Hexagonal Hf2CuN from first principles

This crystal was derived from Hf2AuN (P63/mmc; itself a constructed crystal) by replacing Au by Cu.

Our DFT code relaxed the cell in r2SCAN, with our DFT code's soft PAW datasets, plane waves to 500 eV, Gaussian smearing of 0.1 eV. That geometry also served for RPA@r2SCAN (VASP). A copy was also relaxed with the hybrid HSE03+SOC (our DFT code) and PBEsol (our DFT code).

Computing times, on virtual CPUs of a shared AMD EPYC server
Method | k-points | One run
r2SCAN (our DFT code) | 13×13×3 | 43 s on 1 CPU
PBEsol (our DFT code) | 13×13×3 | 24 s on 1 CPU
r2SCAN+rVV10 (VASP) | 13×13×3 | not given
HSE03+SOC (our DFT code) | 11×11×3 | 2.7 min on 16 CPUs
RPA@r2SCAN (VASP) | n/a | not given
One run is the wall time to compute the 8-atom cell from scratch, at fixed geometry with those k-points, plus any analysis of its bands, orbitals and charges, which differs between methods. The RPA's time for a cell covers about twenty starts of its program, on the primitive cell and several k-meshes, which count as one run.

r2SCAN: This metal's shear constants change too much with the k-mesh or smearing to give. The RPA's numerical error is about 5 meV per atom in a crystal with a clear gap and 15 in one without, or at times three times that, so it doesn't resolve smaller differences. HSE03+SOC tends to make a metal's bands too wide and its moments too large, so a GGA is often nearer to measurement. HSE03 is the screened hybrid HSE with about the range that was first printed for it, which is shorter than HSE06's. The density of states is a broadened average over interpolated bands, and can be 20% or more from the value at the Fermi level itself.

Property | r2SCAN | HSE03+SOC | PBEsol | RPA@r2SCAN
Formation energy (eV/atom) | −0.908 | n/a | −0.902 | −0.828
Volume per atom (Å³) | 14.88 | 15.11 | 14.60 | n/a
Bulk modulus (GPa) | 168 | n/a | 168 | n/a
Density of states at E_F (states/eV per atom) | 0.49 | 0.39 | 0.57 | n/a
Highest phonon at Γ (cm⁻¹) | n/a | n/a | 519 | n/a

It has no band gap in r2SCAN, and the states at the Fermi level are mainly Hf d. It has none in HSE03+SOC either.

At 0 K, PBEsol finds no imaginary vibration at the zone centre.

data_Hf2CuN
_symmetry_space_group_name_H-M 'P63/mmc'
_symmetry_Int_Tables_number 194
_cell_length_a 3.202
_cell_length_b 3.202
_cell_length_c 13.407
_cell_angle_alpha 90
_cell_angle_beta 90
_cell_angle_gamma 120
loop_
_atom_site_label
_atom_site_fract_x
_atom_site_fract_y
_atom_site_fract_z
N1 0 0 0
Hf1 0.6667 0.3333 0.0956
Cu1 0.3333 0.6667 0.25